Relaxed point defects in SrAl2Te4 (I422)

Each is one defect in a periodic cell, named by the atoms that it adds and removes. Nearby atoms may have rearranged, and its site needn't be the most stable one. Unless it was free, the lattice is the bulk crystal's, which may come from another functional.

Rb in place of one Sr atom (Al16RbSr7Te32, charge -1), relaxed in r2SCAN:
56
Lattice="0 0 -13.4303 -8.4021 8.4021 -6.7152 8.4021 8.4021 -6.7152" pbc="T T T"
Te 1.434 11.144 -21.818
Te -1.411 14.034 -21.838
Al 0.008 12.595 -20.153
Te 5.547 6.919 -18.472
Te -2.74 6.963 -18.468
Te 2.746 9.842 -18.455
Te -5.538 9.888 -18.459
Te -1.426 11.145 -18.495
Te 1.419 14.036 -18.461
Al 0.016 4.236 -16.794
Sr 4.19 4.216 -16.794
Al -4.158 8.423 -16.796
Al 4.169 8.379 -16.798
Sr -4.182 12.592 -16.794
Al -0.016 12.571 -16.795
Te 1.48 2.855 -15.131
Te -1.438 5.658 -15.122
Te -5.625 6.99 -15.131
Te 2.743 6.971 -15.099
Te -2.739 9.839 -15.094
Te 5.629 9.816 -15.128
Te 1.441 11.144 -15.135
Te -1.476 13.949 -15.122
Al 0.004 4.227 -13.436
Sr -8.398 8.403 -13.439
Al -4.192 8.407 -13.438
Sr 0.002 8.403 -13.436
Al 4.192 8.401 -13.438
Al 0.007 12.576 -13.437
Te -2.741 6.972 -11.786
Te 5.632 6.984 -11.754
Te 2.743 9.83 -11.773
Te -1.481 2.857 -11.75
Te 1.44 5.66 -11.743
Te -5.628 9.818 -11.74
Te -1.435 11.146 -11.748
Te 1.486 13.949 -11.746
Sr -4.184 4.216 -10.077
Al -0.021 4.238 -10.081
Al -4.159 8.382 -10.079
Al 4.17 8.417 -10.08
Al 0.02 12.57 -10.081
Sr 4.192 12.589 -10.079
Te 1.415 2.77 -8.421
Te -1.429 5.66 -8.375
Te -5.54 6.922 -8.412
Te 2.746 6.959 -8.416
Te -2.741 9.842 -8.41
Te 5.547 9.878 -8.41
Al 0.004 4.206 -6.723
Al -4.173 8.405 -6.722
Sr 0.006 8.403 -6.72
Al 4.171 8.402 -6.723
Te 1.431 5.657 -5.061
Te -1.414 2.769 -5.034
Rb 0.001 0 -0.001
